Relaxed structures: V10Si6C

In V10Si6C, one V atom in 20 (site 3 of 3) was replaced by Nb, Ta or W. All runs used one cell of 34 atoms, in which the atoms and the lattice relaxed.

V10Si6C (P-31m), relaxed in r2SCAN+SOC:
{"group": "P-31m", "cell": {"a": 7.099, "c": 4.793}, "sites": [["C", "1a", 0, 0, 0], ["Si", "6k", 0, 0.4017, 0.2571], ["V", "2c", "1/3", "2/3", 0], ["V", "2d", "1/3", "2/3", 0.5], ["V", "6k", 0, 0.2376, 0.7543]]}

V10Si6C (P-31m), relaxed in HSE06:
{"group": "P-31m", "cell": {"a": 7.065, "c": 4.759}, "sites": [["C", "1a", 0, 0, 0], ["Si", "6k", 0, 0.402, 0.7427], ["V", "2c", "1/3", "2/3", 0], ["V", "2d", "1/3", "2/3", 0.5], ["V", "6k", 0, 0.2357, 0.2474]]}

Nb substituting for V (site 3 of 3) in V10Si6C (P-31m), 1 in 20, relaxed in r2SCAN:
34
Lattice="7.1236 0 0.0171 -3.5618 6.1775 -0.0086 0.0233 0 9.6209" pbc="T T T"
Nb 1.699 0 1.227
V -0.84 1.483 1.158
Si 1.428 2.538 1.239
Si 4.99 3.639 1.247
V 2.722 4.695 1.167
Si 4.323 0 1.261
V 3.561 2.047 2.422
V -0.001 4.13 2.414
V 5.466 0 3.649
Si -1.417 2.476 3.564
Si 2.145 3.701 3.573
V -2.697 4.7 3.647
Si 2.896 0 3.651
V 0.865 1.477 3.656
C 0.015 0 4.82
V 3.581 2.071 4.824
V 0.019 4.106 4.816
V 1.7 0 5.998
Si 4.272 0 6.048
V 6.29 1.467 6.012
Si -2.112 3.697 6.046
V 2.728 4.71 6.003
Si 1.45 2.48 6.054
V 3.581 2.062 7.222
V 0.019 4.115 7.213
Si 2.87 0 8.349
V 5.434 0 8.43
V 0.852 1.475 8.422
Si 5.706 2.488 8.4
Si 2.145 3.69 8.391
V 4.414 4.702 8.43
C 7.097 0 9.584
V 3.577 2.041 9.625
V 0.015 4.136 9.616

Nb substituting for V (site 3 of 3) in V10Si6C (P-31m), 1 in 20, relaxed in PBEsol:
34
Lattice="7.0919 0 0.0167 -3.546 6.1505 -0.0084 0.0227 0 9.5875" pbc="T T T"
Nb 1.691 0 1.219
V -0.835 1.475 1.153
Si 1.42 2.525 1.232
Si 4.966 3.626 1.24
V 2.711 4.676 1.161
Si 4.307 0 1.252
V 3.545 2.038 2.414
V -0.001 4.113 2.406
Si 2.876 0 3.638
V 5.44 0 3.638
V 0.86 1.469 3.644
Si -1.408 2.462 3.556
Si 2.138 3.689 3.565
V -2.686 4.681 3.636
C 0.016 0 4.802
V 3.564 2.061 4.807
V 0.018 4.089 4.799
V 1.693 0 5.974
Si 4.259 0 6.025
V 6.262 1.46 5.986
Si 1.44 2.465 6.03
Si -2.106 3.685 6.022
V 2.716 4.69 5.977
V 3.564 2.053 7.197
V 0.018 4.097 7.189
Si 2.852 0 8.323
V 5.409 0 8.404
V 0.849 1.468 8.397
Si 5.684 2.471 8.373
Si 2.138 3.679 8.364
V 4.395 4.682 8.405
C 7.067 0 9.553
V 3.56 2.033 9.591
V 0.014 4.118 9.583

Nb substituting for V (site 3 of 3) in V10Si6C (P-31m), 1 in 20, relaxed in r2SCAN+SOC:
34
Lattice="7.1239 0 0.0169 -3.562 6.1777 -0.0085 0.023 0 9.6209" pbc="T T T"
Nb 1.699 0 1.227
V -0.84 1.483 1.158
Si 1.428 2.538 1.239
Si 4.99 3.639 1.247
V 2.722 4.695 1.167
Si 4.323 0 1.261
V 3.561 2.047 2.422
V -0.001 4.131 2.414
V 5.465 0 3.649
Si -1.417 2.476 3.565
Si 2.145 3.701 3.573
V -2.697 4.7 3.647
Si 2.896 0 3.65
V 0.865 1.477 3.656
C 0.015 0 4.819
V 3.581 2.071 4.824
V 0.019 4.106 4.816
V 1.701 0 5.997
Si 4.272 0 6.048
V 6.29 1.467 6.012
Si -2.113 3.697 6.046
V 2.728 4.711 6.003
Si 1.449 2.48 6.054
V 3.581 2.062 7.222
V 0.019 4.115 7.213
Si 2.87 0 8.349
V 5.434 0 8.43
V 0.852 1.475 8.422
Si 5.706 2.488 8.4
Si 2.144 3.69 8.391
V 4.414 4.702 8.43
C 7.097 0 9.583
V 3.577 2.042 9.625
V 0.015 4.136 9.616

Nb substituting for V (site 3 of 3) in V10Si6C (P-31m), 1 in 20, relaxed in HSE06:
34
Lattice="7.0913 0 0.0194 -3.5457 6.1475 -0.0097 0.0264 0 9.5545" pbc="T T T"
V -0.829 1.468 1.147
Nb 1.687 0 1.23
Si 1.421 2.529 1.232
Si 4.967 3.619 1.242
V 2.717 4.68 1.157
Si 4.308 0 1.26
V 3.543 2.036 2.406
V -0.003 4.111 2.396
Si -1.409 2.463 3.534
Si 2.136 3.684 3.544
Si 2.89 0 3.631
V 5.462 0 3.62
V 0.859 1.463 3.632
V -2.686 4.684 3.623
C 0.016 0 4.787
V 3.566 2.063 4.791
V 0.021 4.084 4.782
V 1.677 0 5.965
Si 4.248 0 6.005
V 6.269 1.447 5.985
Si 1.449 2.469 6.014
Si -2.097 3.678 6.005
V 2.724 4.7 5.976
V 3.57 2.053 7.173
V 0.024 4.095 7.163
Si 2.857 0 8.292
Si 5.682 2.482 8.345
Si 2.136 3.666 8.335
V 5.419 0 8.363
V 0.837 1.453 8.352
V 4.383 4.694 8.362
C 7.064 0 9.515
V 0.02 4.119 9.55
V 3.566 2.029 9.559

Ta substituting for V (site 3 of 3) in V10Si6C (P-31m), 1 in 20, relaxed in r2SCAN:
34
Lattice="7.1199 0 0.0154 -3.5599 6.1771 -0.0077 0.021 0 9.6157" pbc="T T T"
Ta 1.695 0 1.229
V -0.835 1.483 1.161
Si 1.426 2.542 1.237
Si 4.986 3.635 1.245
V 2.725 4.694 1.169
Si 4.323 0 1.259
V 3.556 2.044 2.419
V -0.004 4.133 2.412
V 5.458 0 3.646
V 0.864 1.474 3.644
Si -1.417 2.477 3.562
Si 2.143 3.7 3.57
V -2.696 4.703 3.637
Si 2.893 0 3.65
C 0.013 0 4.814
V 3.577 2.071 4.821
V 0.017 4.106 4.813
V 1.697 0 5.993
Si 4.269 0 6.045
V 6.284 1.468 6.006
Si 1.447 2.479 6.049
Si -2.113 3.698 6.042
V 2.724 4.709 5.998
V 3.577 2.064 7.217
V 0.018 4.114 7.209
Si 2.867 0 8.342
V 5.434 0 8.429
V 0.852 1.476 8.419
Si 5.701 2.486 8.396
Si 2.141 3.691 8.388
V 4.412 4.701 8.426
C 7.098 0 9.582
V 3.567 2.037 9.62
V 0.007 4.14 9.612

Ta substituting for V (site 3 of 3) in V10Si6C (P-31m), 1 in 20, relaxed in PBEsol:
34
Lattice="7.0892 0 0.0158 -3.5446 6.1508 -0.0079 0.0215 0 9.5834" pbc="T T T"
Ta 1.687 0 1.222
V -0.83 1.475 1.155
Si 1.418 2.53 1.231
Si 4.963 3.621 1.239
V 2.714 4.676 1.163
Si 4.308 0 1.251
V 3.541 2.035 2.412
V -0.004 4.116 2.404
Si 2.874 0 3.64
V 5.434 0 3.636
V 0.86 1.466 3.634
Si -1.408 2.462 3.554
Si 2.136 3.689 3.562
V -2.685 4.684 3.627
C 0.014 0 4.798
V 3.562 2.061 4.805
V 0.018 4.089 4.797
V 1.69 0 5.971
Si 4.257 0 6.024
V 6.258 1.461 5.981
Si 1.438 2.464 6.026
Si -2.107 3.686 6.018
V 2.714 4.69 5.973
V 3.562 2.055 7.193
V 0.017 4.096 7.185
Si 2.851 0 8.316
V 5.41 0 8.403
V 0.85 1.469 8.394
Si 5.68 2.47 8.37
Si 2.135 3.68 8.362
V 4.394 4.682 8.402
C 7.068 0 9.551
V 3.552 2.029 9.588
V 0.007 4.122 9.58

Ta substituting for V (site 3 of 3) in V10Si6C (P-31m), 1 in 20, relaxed in r2SCAN+SOC:
34
Lattice="7.12 0 0.0151 -3.56 6.177 -0.0076 0.0206 0 9.6154" pbc="T T T"
Ta 1.695 0 1.228
V -0.835 1.483 1.161
Si 1.426 2.542 1.237
Si 4.986 3.635 1.245
V 2.725 4.694 1.169
Si 4.322 0 1.259
V 3.556 2.044 2.419
V -0.004 4.133 2.411
Si 2.892 0 3.65
V 5.457 0 3.646
V 0.863 1.474 3.644
Si -1.417 2.477 3.562
Si 2.143 3.7 3.57
V -2.697 4.703 3.636
C 0.013 0 4.814
V 3.577 2.071 4.82
V 0.017 4.106 4.813
V 1.697 0 5.993
Si 4.269 0 6.045
V 6.284 1.468 6.005
Si 1.446 2.479 6.049
Si -2.114 3.698 6.042
V 2.724 4.709 5.998
V 3.577 2.063 7.216
V 0.017 4.114 7.209
Si 2.867 0 8.341
V 5.434 0 8.429
V 0.852 1.476 8.419
Si 5.701 2.486 8.395
Si 2.141 3.691 8.388
V 4.412 4.701 8.426
C 7.098 0 9.582
V 3.567 2.037 9.62
V 0.007 4.14 9.612

Ta substituting for V (site 3 of 3) in V10Si6C (P-31m), 1 in 20, relaxed in HSE06:
34
Lattice="7.0886 0 0.0185 -3.5443 6.1486 -0.0092 0.0251 0 9.5518" pbc="T T T"
V -0.824 1.468 1.148
Ta 1.684 0 1.235
Si 1.42 2.536 1.231
Si 4.964 3.613 1.24
V 2.721 4.68 1.158
Si 4.312 0 1.259
V 3.538 2.033 2.404
V -0.006 4.116 2.395
Si -1.41 2.464 3.532
Si 2.135 3.684 3.541
Si 2.889 0 3.638
V 5.456 0 3.62
V 0.859 1.461 3.624
V -2.685 4.688 3.614
C 0.014 0 4.783
V 3.565 2.064 4.79
V 0.02 4.084 4.781
V 1.673 0 5.962
Si 4.246 0 6.005
V 6.264 1.449 5.981
Si 1.447 2.468 6.012
Si -2.098 3.681 6.002
V 2.72 4.7 5.971
V 3.567 2.055 7.17
V 0.023 4.093 7.161
Si 2.856 0 8.284
Si 5.678 2.481 8.343
Si 2.133 3.667 8.334
V 5.421 0 8.365
V 0.838 1.454 8.351
V 4.383 4.694 8.361
C 7.066 0 9.514
V 0.013 4.124 9.548
V 3.557 2.025 9.557

W substituting for V (site 3 of 3) in V10Si6C (P-31m), 1 in 20, relaxed in r2SCAN:
34
Lattice="7.1128 0 0.0024 -3.5564 6.1586 -0.0012 0.0033 0 9.5917" pbc="T T T"
W 1.705 0 1.199
Si 4.294 0 1.236
V -0.842 1.475 1.177
Si 1.424 2.507 1.234
Si 4.98 3.651 1.235
V 2.714 4.683 1.178
V 3.55 2.043 2.403
V -0.006 4.115 2.402
Si 2.872 0 3.605
V 5.424 0 3.626
V 0.845 1.461 3.617
Si -1.428 2.474 3.561
Si 2.129 3.685 3.562
V -2.712 4.698 3.616
C 7.113 0 4.801
V 3.56 2.059 4.799
V 0.004 4.1 4.798
V 1.689 0 5.977
Si 4.256 0 6.026
V -0.844 1.465 5.973
Si 1.432 2.474 6.029
Si -2.125 3.685 6.028
V 2.712 4.694 5.975
V 3.559 2.054 7.195
V 0.002 4.105 7.194
Si 2.859 0 8.345
V 5.417 0 8.408
V 0.847 1.475 8.405
Si -1.426 2.474 8.357
Si 2.13 3.684 8.359
V 4.403 4.684 8.406
C 7.093 0 9.57
V 3.558 2.046 9.589
V 0.002 4.113 9.588

W substituting for V (site 3 of 3) in V10Si6C (P-31m), 1 in 20, relaxed in PBEsol:
34
Lattice="7.0821 0 0.0033 -3.5411 6.1335 -0.0016 0.0045 0 9.5601" pbc="T T T"
W 1.697 0 1.194
Si 4.283 0 1.231
V -0.836 1.468 1.17
Si 1.416 2.498 1.227
Si 4.957 3.635 1.228
V 2.705 4.666 1.172
V 3.534 2.034 2.396
V -0.007 4.099 2.394
Si 2.856 0 3.598
V 5.403 0 3.617
V 0.842 1.454 3.607
Si -1.419 2.459 3.552
Si 2.122 3.674 3.554
V -2.699 4.68 3.606
C 7.083 0 4.786
V 3.545 2.051 4.784
V 0.004 4.083 4.782
V 1.681 0 5.954
Si 4.244 0 6.005
V -0.84 1.459 5.95
Si 1.423 2.459 6.006
Si -2.118 3.675 6.005
V 2.701 4.675 5.952
V 3.544 2.046 7.172
V 0.003 4.088 7.17
Si 2.842 0 8.316
Si 5.665 2.46 8.336
Si 2.124 3.674 8.334
V 5.395 0 8.383
V 0.843 1.468 8.381
V 4.384 4.666 8.382
C 7.063 0 9.539
V 3.542 2.035 9.558
V 0.001 4.098 9.556

W substituting for V (site 3 of 3) in V10Si6C (P-31m), 1 in 20, relaxed in r2SCAN+SOC:
34
Lattice="7.1128 0 0.0024 -3.5564 6.1589 -0.0012 0.0033 0 9.5917" pbc="T T T"
W 1.705 0 1.199
Si 4.294 0 1.236
V -0.842 1.475 1.177
Si 1.424 2.508 1.234
Si 4.981 3.651 1.235
V 2.714 4.684 1.178
V 3.55 2.043 2.403
V -0.007 4.116 2.402
Si 2.872 0 3.605
V 5.424 0 3.626
V 0.845 1.461 3.617
Si 5.685 2.474 3.563
Si 2.128 3.685 3.562
V -2.711 4.698 3.616
C 7.113 0 4.801
V 3.56 2.059 4.799
V 0.004 4.1 4.798
V 1.689 0 5.976
Si 4.256 0 6.026
V -0.844 1.465 5.973
Si 1.432 2.474 6.029
Si -2.125 3.685 6.028
V 2.712 4.694 5.975
V 3.559 2.054 7.195
V 0.002 4.105 7.194
Si 2.859 0 8.344
V 5.417 0 8.408
V 0.847 1.475 8.405
Si -1.426 2.474 8.358
Si 2.13 3.685 8.359
V 4.403 4.684 8.406
C 7.093 0 9.57
V 3.558 2.046 9.589
V 0.001 4.113 9.588

W substituting for V (site 3 of 3) in V10Si6C (P-31m), 1 in 20, relaxed in HSE06:
34
Lattice="7.0847 0 0.0021 -3.5423 6.1261 -0.001 0.0028 0 9.5271" pbc="T T T"
W 1.697 0 1.198
Si 4.28 0 1.225
V -0.834 1.459 1.169
Si 1.418 2.496 1.232
Si 4.96 3.631 1.233
V 2.709 4.667 1.17
V 3.535 2.029 2.386
V -0.007 4.097 2.385
Si -1.423 2.461 3.532
Si 2.12 3.665 3.533
Si 2.866 0 3.59
V 5.413 0 3.599
V 0.834 1.444 3.593
V 4.376 4.682 3.594
C 7.085 0 4.77
V 3.547 2.052 4.766
V 0.005 4.074 4.765
V 1.673 0 5.943
V -0.833 1.445 5.942
V 2.709 4.681 5.943
Si 4.234 0 5.982
Si 1.429 2.463 5.991
Si -2.114 3.663 5.99
V 3.546 2.042 7.147
V 0.003 4.084 7.146
Si 2.847 0 8.292
V 5.397 0 8.341
V 0.833 1.455 8.338
Si -1.423 2.464 8.299
Si 2.12 3.662 8.3
V 4.375 4.671 8.339
C 7.057 0 9.499
V 3.545 2.038 9.524
V 0.003 4.089 9.523
